Relaxed point defects in Ca5Ga2As6 (Pbam)

Each is one defect in a periodic cell, named by the atoms that it adds and removes. Nearby atoms may have rearranged, and its site needn't be the most stable one. Unless it was free, the lattice is the bulk crystal's, which may come from another functional.

One interstitial As atom (As37Ca30Ga12, charge +3), relaxed in r2SCAN:
79
Lattice="-11.3798 0 0 0 0 -12.4294 0 -13.1688 0" pbc="T T T"
Ca -5.677 -6.578 -12.426
As -9.558 -2.371 -12.415
As -5.163 -12.074 -10.363
As -9.546 -11.862 -10.357
Ga -7.841 -10.135 -10.353
Ga -1.847 -9.218 -10.361
As -3.9 -7.897 -10.361
As -7.456 -5.282 -10.358
As -0.212 -5.327 -10.375
Ga -9.413 -3.778 -10.354
Ga -3.858 -2.902 -10.36
As -1.875 -1.266 -10.354
As -2.56 -12.079 -10.347
As -11.098 -7.765 -10.349
As -5.883 -1.242 -10.35
Ca -1.996 -6.747 -8.27
Ca -5.679 -6.576 -8.289
Ca -9.377 -6.361 -8.273
As -3.846 -4.196 -8.264
Ca -6.734 -3.298 -8.251
As -9.555 -2.372 -8.29
Ca -11.36 -13.154 -8.21
Ca -7.705 -12.985 -8.233
As -1.764 -10.698 -8.209
Ca -4.637 -9.905 -8.248
Ca -10.33 -9.817 -8.237
As -7.481 -8.962 -8.248
Ca -0.981 -3.353 -8.221
Ca -3.85 -0.454 -8.075
As -5.514 -11.963 -6.212
As -9.618 -11.878 -6.205
Ga -7.663 -10.387 -6.18
As -11.182 -7.799 -6.199
As -3.925 -7.849 -6.208
As -0.203 -5.354 -6.219
As -7.477 -5.309 -6.214
Ga -9.42 -3.781 -6.205
As -5.944 -1.258 -6.163
As -1.779 -1.312 -6.193
Ga -1.958 -9.282 -6.097
Ga -3.733 -2.842 -6.149
Ca -7.743 -13.017 -4.142
As -1.843 -10.78 -4.137
Ca -10.381 -9.854 -4.14
Ca -4.695 -9.896 -4.146
As -7.54 -8.975 -4.135
Ca -2.012 -6.699 -4.146
Ca -5.718 -6.6 -4.143
Ca -9.383 -6.4 -4.143
As -3.862 -4.249 -4.143
Ca -6.727 -3.307 -4.144
Ca -0.995 -3.326 -4.146
As -9.558 -2.387 -4.138
Ca -3.703 -0.172 -4.144
Ca -0.009 -0.001 -4.142
Ga -1.953 -9.281 -2.178
As -5.515 -11.967 -2.091
As -9.618 -11.884 -2.075
Ga -7.659 -10.395 -2.093
As -3.925 -7.851 -2.083
As -11.182 -7.803 -2.071
As -0.197 -5.357 -2.104
As -7.472 -5.305 -2.068
Ga -9.413 -3.781 -2.074
Ga -3.738 -2.84 -2.14
As -5.953 -1.262 -2.114
As -1.787 -1.307 -2.094
Ca -3.857 -0.448 -0.209
Ca -11.363 -13.152 -0.073
Ca -7.712 -12.993 -0.053
As -1.756 -10.696 -0.076
Ca -0.98 -3.352 -0.084
Ca -4.634 -9.91 -0.044
Ca -10.326 -9.818 -0.044
As -7.475 -8.965 -0.031
Ca -2 -6.74 -0.027
Ca -9.38 -6.362 -0.009
As -3.845 -4.192 -0.026
Ca -6.735 -3.296 -0.03

One interstitial As atom (As37Ca30Ga12, charge -1), relaxed in r2SCAN:
79
Lattice="-11.3798 0 0 0 0 -12.4294 0 -13.1688 0" pbc="T T T"
Ca -0.068 -13.117 -12.421
Ca -7.7 -12.899 -12.415
As -1.878 -10.783 -12.42
Ca -4.709 -9.894 -12.417
Ca -10.394 -9.827 -12.409
As -7.525 -8.924 -12.41
Ca -2.016 -6.741 -12.418
Ca -5.679 -6.525 -12.413
Ca -9.408 -6.448 -12.406
As -3.881 -4.148 -12.417
Ca -7.035 -3.183 -12.415
Ca -0.855 -3.218 -12.417
Ca -3.753 -0.22 -12.415
As -9.605 -1.925 -11.188
As -0.22 -5.385 -10.358
Ga -3.765 -2.775 -10.351
As -5.502 -11.931 -10.344
As -9.635 -11.76 -10.335
Ga -7.677 -10.309 -10.325
Ga -1.978 -9.404 -10.342
As -3.922 -7.871 -10.341
As -11.193 -7.849 -10.309
As -7.481 -5.367 -10.33
As -1.837 -1.271 -10.337
As -5.926 -1.224 -10.342
Ga -9.471 -3.998 -10.094
Ca -7.718 -13.017 -8.305
As -1.857 -10.825 -8.275
Ca -4.694 -9.918 -8.274
Ca -2.002 -6.792 -8.268
Ca -5.681 -6.602 -8.259
As -3.864 -4.204 -8.281
Ca -6.712 -3.288 -8.272
Ca -1.025 -3.324 -8.281
Ca -3.719 -0.206 -8.272
Ca -11.374 -0.056 -8.328
Ca -10.396 -9.88 -8.236
As -7.528 -8.977 -8.228
Ca -9.371 -6.505 -8.216
As -9.552 -2.46 -8.127
As -5.497 -11.96 -6.207
As -9.616 -11.938 -6.199
Ga -7.663 -10.43 -6.197
Ga -1.98 -9.431 -6.204
As -11.206 -7.861 -6.187
As -3.914 -7.896 -6.199
As -7.445 -5.356 -6.197
As -0.212 -5.402 -6.206
Ga -9.416 -3.883 -6.197
Ga -3.739 -2.801 -6.205
As -1.787 -1.288 -6.2
As -5.928 -1.247 -6.193
As -9.553 -2.464 -4.262
Ca -10.395 -9.88 -4.155
As -7.531 -8.975 -4.168
Ca -9.375 -6.5 -4.169
Ca -7.716 -13.016 -4.092
As -1.857 -10.826 -4.132
Ca -4.696 -9.922 -4.13
Ca -2 -6.792 -4.134
Ca -5.683 -6.603 -4.139
As -3.864 -4.206 -4.13
Ca -6.71 -3.289 -4.12
Ca -1.026 -3.329 -4.126
Ca -3.716 -0.205 -4.128
Ca -11.371 -0.055 -4.075
Ga -9.463 -3.992 -2.296
As -5.499 -11.932 -2.066
As -9.633 -11.756 -2.061
Ga -7.676 -10.305 -2.067
Ga -1.98 -9.403 -2.067
As -3.924 -7.871 -2.063
As -11.192 -7.846 -2.064
As -7.476 -5.37 -2.064
As -0.221 -5.387 -2.052
Ga -3.765 -2.779 -2.058
As -1.835 -1.278 -2.067
As -5.92 -1.224 -2.049
As -9.59 -1.912 -1.202

One interstitial As atom (As37Ca30Ga12, charge -3), loosely relaxed in r2SCAN:
79
Lattice="-11.3798 0 0 0 0 -12.4294 0 -13.1688 0" pbc="T T T"
Ca -1.997 -6.779 -12.394
Ca -5.735 -6.589 -12.406
Ca -9.445 -6.379 -12.39
As -3.798 -4.318 -12.35
Ca -1.025 -3.297 -12.395
As -7.63 -8.896 -12.331
As -8.934 -12.484 -10.462
As -5.271 -11.94 -10.388
As -11.012 -11.326 -10.357
Ga -7.49 -10.51 -10.404
Ga -2.015 -9.424 -10.37
Ga -9.421 -3.754 -10.362
Ga -3.759 -2.775 -10.372
As -1.821 -1.26 -10.383
As -5.909 -1.205 -10.366
As -11.199 -7.878 -10.344
As -3.953 -7.878 -10.348
As -7.482 -5.278 -10.341
As -0.196 -5.326 -10.342
Ca 0 -13.148 -8.275
Ca -4.745 -9.893 -8.285
As -7.582 -9.025 -8.33
Ca -2.018 -6.763 -8.307
Ca -5.738 -6.59 -8.303
Ca -9.442 -6.365 -8.301
As -3.859 -4.193 -8.286
Ca -6.68 -3.254 -8.292
Ca -1.032 -3.271 -8.323
As -9.534 -2.365 -8.267
Ca -3.679 -0.18 -8.268
As -1.954 -10.761 -8.185
Ca -7.567 -13.015 -8.085
Ca -10.454 -9.786 -8.122
As -9.59 -11.899 -6.172
As -5.453 -11.929 -6.189
Ga -7.672 -10.335 -6.202
Ga -2.118 -9.359 -6.192
As -11.268 -7.754 -6.195
As -4 -7.804 -6.224
As -7.486 -5.286 -6.24
As -0.232 -5.3 -6.238
Ga -9.414 -3.756 -6.212
Ga -3.703 -2.807 -6.201
As -1.785 -1.26 -6.186
As -5.857 -1.25 -6.154
As -7.631 -8.834 -4.216
Ca -2.027 -6.733 -4.175
Ca -5.737 -6.551 -4.16
Ca -9.441 -6.359 -4.175
As -3.803 -4.294 -4.219
Ca -0.013 -13.15 -4.093
As -1.897 -10.731 -4.141
Ca -10.397 -9.826 -4.142
Ca -4.771 -9.808 -4.111
Ca -6.673 -3.318 -4.078
Ca -1.019 -3.293 -4.143
As -9.524 -2.379 -4.124
Ca -7.566 -12.958 -4.035
Ca -3.805 -0.173 -3.991
As -9.58 -11.822 -2.11
As -5.61 -11.603 -2.129
Ga -7.589 -10.173 -2.078
Ga -2.101 -9.293 -2.113
As -11.245 -7.755 -2.109
As -3.946 -7.674 -2.09
As -7.539 -5.42 -2.069
As -0.251 -5.315 -2.072
Ga -9.429 -3.824 -2.07
Ga -3.773 -3.001 -2.064
As -5.726 -1.562 -2.084
As -1.788 -1.354 -2.076
Ca -7.443 -13.073 -0.373
Ca -10.446 -9.784 -0.167
Ca -11.357 -13.146 -0.058
As -1.963 -10.73 -0.137
Ca -4.776 -9.83 -0.089
Ca -3.757 -0.167 -0.149
Ca -6.639 -3.325 -0.045
As -9.512 -2.4 -0.03

Ca in place of one As atom (As35Ca31Ga12, charge +1), relaxed in r2SCAN:
78
Lattice="-11.3798 0 0 0 0 -12.4294 0 -13.1688 0" pbc="T T T"
Ca -4.66 -9.89 -12.385
As -7.633 -8.976 -12.421
Ca -1.995 -6.819 -12.378
Ca -5.695 -6.607 -12.386
As -3.875 -4.216 -12.413
Ca -6.697 -3.264 -12.401
As -9.553 -2.399 -12.427
Ca -1.022 -3.367 -12.34
As -5.498 -11.945 -10.365
As -9.679 -11.837 -10.356
Ga -7.624 -10.49 -10.351
Ga -1.534 -9.342 -10.352
As -3.854 -7.916 -10.36
As -11.371 -5.576 -10.363
As -7.568 -5.408 -10.356
Ga -9.54 -3.82 -10.359
Ga -3.771 -2.792 -10.361
As -1.832 -1.271 -10.36
Ca -9.392 -7.907 -10.348
As -5.953 -1.222 -10.346
Ca -1.025 -3.364 -8.38
Ca -7.736 -13.015 -8.269
As -1.898 -10.854 -8.256
Ca -4.658 -9.89 -8.333
As -7.633 -8.978 -8.28
Ca -1.995 -6.816 -8.34
Ca -5.698 -6.61 -8.324
As -3.878 -4.217 -8.308
Ca -6.7 -3.266 -8.306
As -9.555 -2.401 -8.283
Ca -3.723 -0.195 -8.266
Ca -0.059 -0.061 -8.28
Ca -10.505 -10.017 -8.102
Ca -9.456 -5.985 -7.992
As -11.203 -7.761 -6.278
As -9.619 -11.952 -6.173
As -5.515 -11.906 -6.239
Ga -7.695 -10.404 -6.183
Ga -2.033 -9.428 -6.227
As -3.953 -7.875 -6.226
As -0.281 -5.317 -6.181
As -7.431 -5.197 -6.158
Ga -3.744 -2.826 -6.228
As -1.797 -1.33 -6.23
As -5.928 -1.208 -6.22
Ga -9.404 -3.665 -6.129
Ca -0.076 -13.15 -4.142
Ca -7.68 -12.98 -4.138
As -1.874 -10.774 -4.142
Ca -4.725 -9.892 -4.145
Ca -10.416 -9.844 -4.143
As -7.58 -8.956 -4.139
Ca -2.055 -6.778 -4.142
Ca -5.705 -6.575 -4.142
Ca -9.406 -6.371 -4.142
As -3.873 -4.203 -4.14
Ca -1.049 -3.293 -4.137
Ca -6.654 -3.198 -4.139
As -9.561 -2.28 -4.135
Ca -3.735 -0.2 -4.148
As -9.617 -11.943 -2.107
As -5.509 -11.906 -2.064
Ga -7.693 -10.397 -2.094
Ga -2.035 -9.431 -2.054
As -3.954 -7.875 -2.059
As -0.272 -5.324 -2.113
As -7.426 -5.2 -2.12
Ga -9.398 -3.67 -2.145
Ga -3.747 -2.816 -2.06
As -1.801 -1.317 -2.061
As -11.206 -7.769 -2.012
As -5.928 -1.207 -2.046
Ca -9.447 -6.007 -0.296
Ca -10.508 -10.019 -0.178
Ca -7.731 -13.011 -0.01
As -1.901 -10.851 -0.019
Ca -3.721 -0.189 -0.022
Ca -0.059 -0.062 -0.004

Ca in place of one As atom (As35Ca31Ga12, charge +3), relaxed in r2SCAN:
78
Lattice="-11.3798 0 0 0 0 -12.4294 0 -13.1688 0" pbc="T T T"
As -3.868 -4.213 -12.411
Ca -6.684 -3.251 -12.41
As -9.568 -2.45 -12.398
Ca -0.033 -0.071 -12.42
Ca -1.032 -3.364 -12.343
As -5.446 -11.928 -10.363
As -9.677 -11.758 -10.357
Ga -7.569 -10.514 -10.352
Ga -2.287 -9.687 -10.357
As -3.914 -7.919 -10.36
As -11.34 -5.809 -10.358
As -7.469 -5.337 -10.353
Ga -9.526 -3.9 -10.356
Ga -3.767 -2.793 -10.359
As -1.822 -1.274 -10.355
As -5.944 -1.201 -10.352
Ca -8.924 -7.79 -10.347
Ca -1.032 -3.359 -8.369
Ca -7.729 -13.025 -8.273
Ca -2.036 -6.767 -8.277
As -3.869 -4.213 -8.306
Ca -6.685 -3.249 -8.3
As -9.569 -2.45 -8.308
Ca -3.723 -0.221 -8.266
Ca -0.03 -0.068 -8.292
As -1.843 -10.797 -8.244
Ca -4.739 -9.909 -8.216
As -7.584 -8.998 -8.233
Ca -5.721 -6.573 -8.238
Ca -10.404 -9.979 -8.073
Ca -9.501 -5.973 -7.966
As -11.232 -7.758 -6.257
As -9.615 -11.958 -6.176
As -5.507 -11.934 -6.212
Ga -2.033 -9.344 -6.189
As -3.97 -7.855 -6.212
As -0.297 -5.315 -6.171
As -7.446 -5.196 -6.151
Ga -3.725 -2.818 -6.223
As -1.788 -1.304 -6.238
As -5.924 -1.219 -6.226
Ga -7.673 -10.442 -6.147
Ga -9.397 -3.655 -6.123
Ca -0.076 -13.142 -4.141
Ca -7.689 -13.019 -4.139
As -1.874 -10.757 -4.148
Ca -4.728 -9.892 -4.143
Ca -10.411 -9.844 -4.143
As -7.577 -8.961 -4.144
Ca -2.081 -6.713 -4.144
Ca -5.718 -6.562 -4.142
Ca -9.419 -6.367 -4.143
As -3.871 -4.188 -4.142
Ca -1.046 -3.272 -4.141
Ca -6.655 -3.201 -4.14
As -9.566 -2.273 -4.136
Ca -3.723 -0.208 -4.144
Ga -9.398 -3.661 -2.153
As -9.616 -11.951 -2.1
As -5.504 -11.935 -2.083
Ga -7.672 -10.439 -2.14
Ga -2.027 -9.343 -2.104
As -3.966 -7.853 -2.074
As -0.29 -5.319 -2.117
As -7.446 -5.201 -2.13
Ga -3.724 -2.816 -2.064
As -1.788 -1.301 -2.05
As -11.227 -7.763 -2.014
As -5.921 -1.219 -2.046
Ca -9.496 -5.988 -0.315
Ca -10.406 -9.981 -0.201
Ca -4.736 -9.909 -0.073
Ca -7.726 -13.025 -0.011
As -1.845 -10.793 -0.049
As -7.579 -9.004 -0.047
Ca -2.033 -6.77 -0.01
Ca -5.718 -6.571 -0.042
Ca -3.718 -0.218 -0.018

Ca in place of one As atom (As35Ca31Ga12, charge -1), relaxed in r2SCAN:
78
Lattice="-11.3798 0 0 0 0 -12.4294 0 -13.1688 0" pbc="T T T"
Ca -7.71 -13.003 -12.412
As -1.947 -10.949 -12.364
Ca -4.639 -9.889 -12.394
As -7.644 -8.987 -12.427
Ca -6.707 -3.275 -12.414
Ca -0.955 -3.325 -12.417
Ca -3.728 -0.197 -12.427
Ca -0.053 -0.062 -12.409
As -9.485 -2.29 -12.336
As -5.499 -11.934 -10.352
Ga -1.525 -9.346 -10.368
Ca -9.44 -7.913 -10.379
As -3.819 -7.897 -10.384
As -11.358 -5.569 -10.38
As -7.57 -5.43 -10.377
Ga -9.522 -3.826 -10.386
Ga -3.737 -2.813 -10.365
As -9.673 -11.82 -10.328
Ga -7.628 -10.472 -10.342
As -1.814 -1.291 -10.35
As -5.926 -1.228 -10.334
Ca -0.999 -3.384 -8.398
Ca -7.73 -13.02 -8.264
As -1.897 -10.846 -8.259
Ca -4.64 -9.867 -8.333
As -7.635 -8.951 -8.283
Ca -1.967 -6.829 -8.347
Ca -5.687 -6.606 -8.329
As -3.863 -4.23 -8.307
Ca -6.695 -3.281 -8.305
As -9.539 -2.42 -8.281
Ca -3.706 -0.193 -8.267
Ca -0.047 -0.063 -8.285
Ca -10.511 -9.999 -8.089
Ca -9.45 -5.981 -7.989
As -5.519 -11.894 -6.251
As -11.193 -7.758 -6.282
As -1.776 -1.334 -6.253
As -9.615 -11.941 -6.184
Ga -7.715 -10.379 -6.183
Ga -2.038 -9.434 -6.211
As -3.924 -7.844 -6.207
As -0.292 -5.317 -6.182
Ga -3.701 -2.84 -6.227
As -5.905 -1.211 -6.228
As -7.431 -5.213 -6.137
Ga -9.39 -3.654 -6.111
Ca -0.063 -13.151 -4.163
Ca -7.655 -12.967 -4.158
As -1.929 -10.864 -4.2
As -9.485 -2.192 -4.179
Ca -3.73 -0.191 -4.169
Ca -10.465 -9.878 -4.09
Ca -4.713 -9.877 -4.136
As -7.6 -8.96 -4.122
Ca -5.698 -6.569 -4.083
As -3.843 -4.19 -4.129
Ca -6.662 -3.2 -4.118
Ca -0.999 -3.233 -4.103
Ca -1.938 -6.76 -4.001
Ca -9.52 -6.361 -4.049
As -9.582 -12.045 -2.104
As -5.507 -11.903 -2.066
Ga -7.718 -10.429 -2.092
As -3.921 -7.933 -2.054
As -7.458 -5.16 -2.112
As -0.103 -5.01 -2.131
Ga -9.524 -3.525 -2.106
Ga -3.711 -2.775 -2.067
As -1.834 -1.193 -2.069
Ga -1.928 -9.587 -2.037
As -11.339 -8.091 -2.036
As -5.919 -1.202 -2.043
Ca -9.532 -6.121 -0.433
Ca -10.548 -10.081 -0.217
Ca -1.895 -6.808 -0.067
Ca -5.683 -6.603 -0.007
As -3.842 -4.202 -0.005

Ca in place of one As atom (As35Ca31Ga12, charge -3), loosely relaxed in r2SCAN:
78
Lattice="-11.3798 0 0 0 0 -12.4294 0 -13.1688 0" pbc="T T T"
As -1.927 -10.832 -12.427
Ca -1.967 -6.83 -12.4
Ca -5.677 -6.604 -12.385
Ca -6.632 -3.325 -12.352
As -9.502 -2.41 -12.407
Ca -0.045 -0.057 -12.369
Ca -7.624 -13.006 -12.299
Ca -4.699 -9.841 -12.308
Ca -0.984 -3.387 -12.319
Ca -3.803 -0.206 -12.309
As -9.668 -11.685 -10.386
As -5.724 -11.707 -10.375
Ga -7.578 -10.204 -10.357
As -5.725 -1.536 -10.361
As -1.822 -1.368 -10.363
Ga -1.523 -9.319 -10.329
Ca -9.636 -7.956 -10.317
As -3.793 -7.804 -10.328
As -11.377 -5.544 -10.344
As -7.605 -5.524 -10.332
Ga -9.493 -3.853 -10.334
Ga -3.781 -3.021 -10.347
Ca -7.619 -13.002 -8.44
As -1.978 -10.953 -8.376
Ca -4.691 -9.865 -8.403
Ca -6.642 -3.313 -8.351
As -9.443 -2.282 -8.387
Ca -3.81 -0.211 -8.408
Ca -0.052 -0.063 -8.368
Ca -5.682 -6.61 -8.259
Ca -0.947 -3.326 -8.299
As -7.759 -8.828 -8.196
Ca -1.904 -6.799 -8.195
As -3.76 -4.326 -8.198
Ca -10.554 -10.096 -8.03
Ca -9.483 -6.131 -7.847
As -5.505 -11.894 -6.251
Ga -1.961 -9.609 -6.256
As -9.557 -12.084 -6.206
Ga -7.726 -10.418 -6.215
As -11.377 -8.095 -6.229
As -3.937 -7.967 -6.22
As -7.436 -5.138 -6.158
As -0.063 -4.996 -6.15
Ga -9.487 -3.504 -6.186
Ga -3.699 -2.781 -6.237
As -5.929 -1.201 -6.241
As -1.843 -1.172 -6.239
Ca -1.938 -6.76 -4.285
Ca -10.456 -9.899 -4.202
Ca -4.73 -9.899 -4.157
As -7.606 -8.966 -4.156
Ca -5.694 -6.569 -4.204
Ca -9.504 -6.349 -4.24
As -3.83 -4.174 -4.154
Ca -6.644 -3.183 -4.156
Ca -0.994 -3.212 -4.181
Ca -0.053 -13.154 -4.121
Ca -7.636 -12.949 -4.116
As -1.936 -10.89 -4.09
As -9.475 -2.189 -4.086
Ca -3.742 -0.204 -4.115
As -7.406 -5.206 -2.155
As -9.588 -11.959 -2.076
Ga -7.716 -10.352 -2.066
Ga -2.076 -9.461 -2.068
As -3.956 -7.878 -2.088
As -0.252 -5.307 -2.125
Ga -9.356 -3.652 -2.145
As -5.501 -11.879 -2.026
As -11.228 -7.769 -2.042
Ga -3.691 -2.837 -2.043
As -1.786 -1.301 -2.015
As -5.906 -1.204 -2.031
Ca -9.397 -6.057 -0.322
Ca -10.527 -10.005 -0.232
As -7.754 -8.779 -0.058
As -3.783 -4.343 -0.065

Ca in place of one As atom (As35Ca31Ga12, charge +2, atomic moments summing to 0.4 μB), relaxed in r2SCAN:
78
Lattice="-11.3798 0 0 0 0 -12.4294 0 -13.1688 0" pbc="T T T"
Ca -2.014 -6.794 -12.405
As -3.869 -4.216 -12.414
Ca -6.69 -3.259 -12.41
As -9.563 -2.425 -12.412
Ca -1.027 -3.365 -12.34
As -5.469 -11.946 -10.364
As -9.669 -11.826 -10.355
Ga -7.595 -10.52 -10.352
Ga -1.927 -9.487 -10.358
As -3.888 -7.925 -10.358
Ca -9.057 -7.812 -10.35
As -11.34 -5.699 -10.362
As -7.5 -5.358 -10.354
Ga -9.533 -3.865 -10.357
Ga -3.768 -2.798 -10.359
As -1.828 -1.276 -10.357
As -5.952 -1.217 -10.349
Ca -1.027 -3.363 -8.375
Ca -7.733 -13.023 -8.266
Ca -4.697 -9.902 -8.283
As -7.602 -9 -8.253
Ca -2.011 -6.791 -8.313
Ca -5.704 -6.592 -8.271
As -3.872 -4.217 -8.304
Ca -6.691 -3.258 -8.298
As -9.563 -2.425 -8.294
Ca -3.725 -0.22 -8.264
Ca -0.048 -0.062 -8.284
As -1.885 -10.833 -8.242
Ca -10.467 -9.989 -8.126
Ca -9.49 -5.975 -7.971
As -11.218 -7.762 -6.269
As -9.627 -11.942 -6.181
As -5.513 -11.92 -6.229
Ga -7.688 -10.424 -6.163
Ga -2.026 -9.379 -6.209
As -3.959 -7.864 -6.219
As -0.294 -5.317 -6.177
As -7.443 -5.198 -6.154
Ga -3.731 -2.825 -6.223
As -1.792 -1.318 -6.231
As -5.926 -1.212 -6.221
Ga -9.404 -3.656 -6.124
Ca -0.079 -13.141 -4.142
Ca -7.69 -12.994 -4.138
As -1.876 -10.762 -4.145
Ca -4.727 -9.894 -4.145
Ca -10.416 -9.839 -4.143
As -7.579 -8.958 -4.142
Ca -2.066 -6.741 -4.144
Ca -5.715 -6.568 -4.142
Ca -9.418 -6.371 -4.142
As -3.872 -4.197 -4.141
Ca -1.048 -3.286 -4.139
Ca -6.656 -3.199 -4.14
As -9.567 -2.271 -4.135
Ca -3.732 -0.201 -4.145
As -9.627 -11.933 -2.097
As -5.51 -11.92 -2.071
Ga -7.687 -10.418 -2.118
Ga -2.024 -9.38 -2.079
As -3.958 -7.863 -2.07
As -0.287 -5.321 -2.112
As -7.44 -5.201 -2.126
Ga -9.401 -3.662 -2.15
Ga -3.732 -2.819 -2.063
As -1.794 -1.31 -2.059
As -11.218 -7.768 -2.013
As -5.925 -1.213 -2.048
Ca -9.482 -5.994 -0.315
Ca -10.472 -9.99 -0.151
Ca -7.73 -13.021 -0.016
As -1.887 -10.834 -0.044
Ca -4.696 -9.902 -0.006
As -7.601 -8.999 -0.022
Ca -5.702 -6.591 -0.009
Ca -3.723 -0.217 -0.02
Ca -0.049 -0.065 0.001

Ga in place of one Ca atom (As36Ca29Ga13, charge +1), loosely relaxed in r2SCAN:
78
Lattice="-11.3798 0 0 0 0 -12.4294 0 -13.1688 0" pbc="T T T"
Ca -4.624 -9.915 -12.428
As -7.667 -9.074 -12.428
Ca -1.984 -6.805 -12.42
Ca -5.729 -6.604 -12.427
Ca -9.419 -6.544 -12.4
Ca -6.724 -3.289 -12.424
Ca -3.694 -0.243 -12.423
As -9.672 -11.743 -10.454
As -5.461 -11.941 -10.365
As -3.949 -7.888 -10.363
As -11.178 -7.811 -10.351
As -7.501 -5.323 -10.36
Ga -9.453 -3.807 -10.366
Ga -3.735 -2.81 -10.36
As -1.789 -1.283 -10.365
As -5.917 -1.228 -10.359
Ga -7.594 -10.391 -10.313
Ga -1.939 -9.322 -10.329
As -0.239 -5.356 -10.335
Ca -0.031 -13.159 -8.296
Ca -7.675 -13.003 -8.278
As -1.842 -10.77 -8.295
Ca -4.684 -9.898 -8.278
Ca -10.393 -9.812 -8.266
As -7.537 -8.972 -8.271
Ca -2.02 -6.734 -8.271
Ca -5.712 -6.581 -8.281
Ca -9.417 -6.376 -8.274
As -3.868 -4.193 -8.284
Ca -6.722 -3.284 -8.296
Ca -1.016 -3.303 -8.288
As -9.554 -2.366 -8.303
Ca -3.702 -0.202 -8.28
As -5.482 -11.953 -6.221
As -9.6 -11.905 -6.224
Ga -7.636 -10.395 -6.217
Ga -1.978 -9.369 -6.225
As -3.928 -7.861 -6.215
As -11.192 -7.777 -6.173
As -7.492 -5.289 -6.207
As -0.23 -5.332 -6.204
Ga -9.429 -3.756 -6.206
Ga -3.735 -2.798 -6.213
As -1.781 -1.286 -6.209
As -5.923 -1.241 -6.212
Ca -7.674 -13.007 -4.16
As -1.841 -10.783 -4.167
Ca -4.676 -9.903 -4.16
Ca -10.373 -9.847 -4.184
As -7.526 -8.976 -4.158
Ca -3.702 -0.2 -4.15
Ca -2.021 -6.758 -4.148
Ca -5.706 -6.584 -4.141
Ca -9.403 -6.401 -4.122
As -3.861 -4.199 -4.139
Ca -6.715 -3.286 -4.127
Ca -1.016 -3.318 -4.121
As -9.556 -2.382 -4.108
Ca -0.028 -0.004 -4.143
As -5.447 -11.941 -2.073
Ga -7.58 -10.394 -2.118
Ga -1.944 -9.362 -2.114
As -3.931 -7.894 -2.066
As -0.187 -5.449 -2.063
As -7.485 -5.33 -2.055
Ga -3.745 -2.806 -2.068
As -1.791 -1.286 -2.069
As -5.92 -1.225 -2.065
As -9.651 -11.779 -2.009
As -11.136 -7.925 -2.003
Ga -9.436 -3.826 -2.048
Ga -10.235 -10.134 -0.062
Ca -7.666 -12.972 0
As -1.602 -10.645 -0.005
As -3.869 -4.21 0
Ca -1.014 -3.342 -0.005
As -9.56 -2.393 0
Ca -0.016 -0.012 -0.005

Ga in place of one Ca atom (As36Ca29Ga13, charge -3), relaxed in r2SCAN:
78
Lattice="-11.3798 0 0 0 0 -12.4294 0 -13.1688 0" pbc="T T T"
Ca -11.377 -13.063 -12.423
Ga -10.341 -9.915 -12.405
As -7.497 -9.008 -12.421
Ca -1.964 -6.771 -12.423
Ca -5.704 -6.6 -12.427
As -3.859 -4.21 -12.427
Ca -6.736 -3.306 -12.424
Ca -0.987 -3.326 -12.419
As -9.554 -2.385 -12.426
Ca -3.692 -0.164 -12.428
As -5.476 -11.95 -10.368
As -9.571 -11.922 -10.373
Ga -7.658 -10.383 -10.354
Ga -1.942 -9.367 -10.366
As -11.156 -7.868 -10.446
Ga -9.468 -3.818 -10.364
Ga -3.713 -2.804 -10.357
As -5.903 -1.25 -10.359
As -1.782 -1.278 -10.369
As -3.899 -7.837 -10.33
As -7.512 -5.342 -10.345
As -0.251 -5.337 -10.303
As -1.898 -10.881 -8.381
As -9.492 -2.297 -8.363
Ca -7.666 -12.998 -8.293
Ca -10.427 -9.909 -8.28
Ca -4.675 -9.898 -8.291
As -7.558 -8.989 -8.275
As -3.84 -4.188 -8.272
Ca -6.725 -3.289 -8.287
Ca -3.706 -0.19 -8.306
Ca 0.001 -0.001 -8.311
Ca -1.895 -6.765 -8.151
Ca -5.706 -6.591 -8.242
Ca -9.538 -6.41 -8.173
Ca -0.966 -3.264 -8.227
As -9.571 -12 -6.21
As -5.479 -11.943 -6.218
Ga -7.68 -10.408 -6.215
Ga -1.876 -9.572 -6.222
As -11.296 -8.12 -6.235
As -3.896 -7.943 -6.214
As -7.509 -5.246 -6.215
As -0.091 -5.065 -6.202
Ga -9.517 -3.604 -6.212
Ga -3.71 -2.764 -6.21
As -5.903 -1.238 -6.201
As -1.818 -1.168 -6.206
Ca -1.886 -6.772 -4.281
Ca -9.515 -6.409 -4.263
Ca -10.436 -9.893 -4.181
As -7.557 -8.982 -4.156
Ca -5.699 -6.587 -4.19
As -3.833 -4.191 -4.155
Ca -0.956 -3.268 -4.182
Ca -0.002 -13.166 -4.106
Ca -7.672 -12.988 -4.122
As -1.9 -10.874 -4.062
Ca -4.678 -9.897 -4.139
Ca -6.722 -3.287 -4.137
Ca -3.704 -0.188 -4.112
As -9.487 -2.293 -4.049
As -5.485 -11.948 -2.07
Ga -7.676 -10.357 -2.07
Ga -1.945 -9.364 -2.066
As -3.9 -7.837 -2.096
As -7.508 -5.341 -2.082
As -0.254 -5.343 -2.086
Ga -9.456 -3.811 -2.059
Ga -3.71 -2.807 -2.068
As -9.599 -11.876 -2.044
As -11.159 -7.847 -2.042
As -5.899 -1.251 -2.049
As -1.781 -1.28 -2.044
Ca -7.684 -12.99 -0.005
As -1.873 -10.763 -0.003
Ca -4.66 -9.882 0
Ca -9.413 -6.598 -0.009
